Relaxed surfaces of InHf4S8 (R-3m)

Miller indices refer to the conventional cell with roughly a = 7.2 Å, c = 23.1 Å. A slab's termination, or an adsorbate's site, needn't be the most stable one. Unless it was free, the lattice is the bulk crystal's, which may come from another functional.

A (0001) slab (16 Hf, 4 In and 32 S atoms), relaxed in r2SCAN+rVV10:
52
Lattice="7.1994 0 0 0 12.4698 0 0 0 29.7036" pbc="T T F"
In 0 0.003 7.711
S 1.8 1.027 9.692
S 5.399 1.027 9.692
S 0 4.124 9.694
S 3.6 4.121 9.675
S 1.792 7.275 9.674
S 5.407 7.275 9.674
S 0 10.401 9.691
S 3.6 10.407 9.718
Hf 1.812 5.189 11.118
Hf 5.388 5.189 11.118
Hf 0 8.275 11.145
Hf 3.6 8.291 11.129
Hf 0 2.079 11.191
Hf 3.6 2.098 11.184
Hf 1.808 11.421 11.203
Hf 5.392 11.421 11.203
S 1.802 3.123 12.648
S 5.397 3.123 12.648
S 0 6.219 12.616
S 3.6 6.222 12.604
S 1.799 9.327 12.638
S 5.401 9.327 12.638
S 0 12.465 12.647
S 3.6 0 12.671
In 3.6 10.343 14.848
In 0 4.205 14.855
S 0 2.078 17.033
S 3.6 2.083 17.056
S 1.801 5.221 17.066
S 5.399 5.221 17.066
S 0 8.326 17.099
S 3.6 8.329 17.088
S 1.798 11.425 17.055
S 5.402 11.425 17.055
Hf 3.6 -0.001 18.512
Hf 1.792 3.127 18.501
Hf 5.407 3.127 18.501
Hf 0 12.45 18.52
Hf 0 6.257 18.574
Hf 3.6 6.273 18.558
Hf 1.788 9.359 18.586
Hf 5.411 9.359 18.586
S 1.799 1.051 20.011
S 5.4 1.051 20.011
S 0 4.141 19.985
S 3.6 4.148 20.013
S 1.807 7.273 20.03
S 5.392 7.273 20.03
S 0 10.427 20.029
S 3.6 10.424 20.009
In 3.6 2.075 21.993

A (0001) slab (8 Hf, 2 In and 16 S atoms), relaxed in r2SCAN+rVV10 with the first 9 atoms held:
26
Lattice="7.1994 0 0 -3.5997 6.2349 0 0 0 27.5102" pbc="T T F"
Hf 0 2.078 11.176
Hf 3.6 2.078 11.176
Hf -1.8 5.196 11.176
Hf 1.8 5.196 11.176
S 0 0 12.636
S 3.6 0.003 12.658
S 1.802 3.116 12.658
S 5.397 3.116 12.658
In 0 4.157 14.852
In 0 0 7.731
S 1.802 1.04 9.664
S 5.397 1.04 9.664
S 0 4.157 9.704
S 3.6 4.154 9.664
S 0 2.079 17.039
S 3.6 2.078 17.049
S -1.799 5.195 17.039
S 1.799 5.195 17.039
Hf 0 0 18.528
Hf 3.6 0.008 18.532
Hf 1.807 3.113 18.532
Hf 5.392 3.113 18.532
S 1.794 1.036 19.975
S 5.405 1.036 19.975
S 0 4.157 19.964
S 3.6 4.163 19.975
